Relaxed surfaces of Sc3IrO7 (C2221)

Miller indices refer to the conventional cell with roughly a = 7.2 Å, b = 10.1 Å, c = 7.0 Å. A slab's termination, or an adsorbate's site, needn't be the most stable one. Unless it was free, the lattice is the bulk crystal's, which may come from another functional.

A (011) slab (8 Ir, 56 O and 24 Sc atoms, net moment 2 μB), relaxed in RPBE with the first 59 atoms held:
88
Lattice="7.3164 0 0 0 12.3302 0 0 0 25.5335" pbc="T T F"
O 6.028 3.115 6.081
O 0.006 5.848 6.054
O 4.778 8.952 6.224
O 1.636 3.233 6.302
O 2.095 9.147 6.652
O 7.313 0.046 6.767
O 3.617 6.143 6.762
Ir 0.02 4.151 6.941
Ir 3.773 10.134 7.098
Sc 5.572 6.889 7.176
Sc 1.692 7.131 7.184
Sc 5.702 1.206 7.35
Sc 3.285 4.229 7.411
Sc 0.474 10.34 7.35
Sc 1.651 1.139 7.456
O 4.969 11.52 7.627
O 7.196 8.176 7.676
O 2.209 11.434 7.747
O 3.694 2.007 7.871
O 0.001 2.46 8.099
O 5.922 5.012 8.072
O 1.441 5.061 8.088
O 2.172 7.345 9.144
O 3.673 10.031 9.092
O 5.195 7.376 9.195
O 3.658 4.317 9.444
O 0 10.378 9.372
O 1.379 0.885 9.513
O 5.78 0.993 9.508
Sc 1.959 11.243 10.024
Sc 5.357 11.289 9.957
Ir 0.016 2.133 10.071
Sc 3.988 2.133 10.071
Sc 1.959 5.354 10.117
Ir 3.642 8.298 10.071
Sc 6.987 8.298 10.071
Sc 5.357 5.307 10.184
O 5.78 3.274 10.633
O 1.379 3.381 10.628
O 3.658 12.279 10.697
O 0 6.218 10.769
O 5.195 9.221 10.946
O 3.658 6.607 11.04
O 2.279 9.253 11.049
O 0 1.808 11.993
O 5.937 11.492 11.984
O 1.536 11.525 12.087
O 3.658 2.197 12.264
O 0 8.466 12.337
O 5.037 5.034 12.405
O 2.122 5.142 12.4
Sc 1.699 3.108 12.85
Sc 5.618 3.062 12.916
Sc 3.329 0.117 12.963
Ir 7.3 0.117 12.963
Sc 0.329 6.282 12.963
Ir 3.674 6.282 12.963
Sc 5.618 9.503 13.01
Sc 1.699 9.456 13.076
O 7.29 4.143 13.544
O 2.133 7.465 13.565
O 5.064 7.515 13.554
O 3.707 10.34 13.616
O 1.538 1.104 13.842
O 5.862 1.076 13.901
O 0.027 10.74 13.945
O 5.097 3.35 14.918
O 3.616 5.958 14.941
O 2.22 3.432 14.977
O 3.573 0.234 15.243
O 0.07 6.426 15.181
O 5.836 9.318 15.272
O 1.511 9.389 15.388
Sc 6.964 4.19 15.601
Sc 5.31 7.23 15.606
Sc 2.019 7.369 15.663
Sc 3.989 10.319 15.658
Sc 5.331 1.325 15.859
Sc 1.909 1.492 15.861
Ir 7.291 10.682 15.875
Ir 3.674 4.254 16.08
O 7.258 2.281 16.262
O 3.724 8.307 16.347
O 5.698 11.576 16.511
O 5.317 5.174 16.692
O 1.156 11.837 16.67
O 3.685 2.515 16.931
O 2.42 5.232 17.025
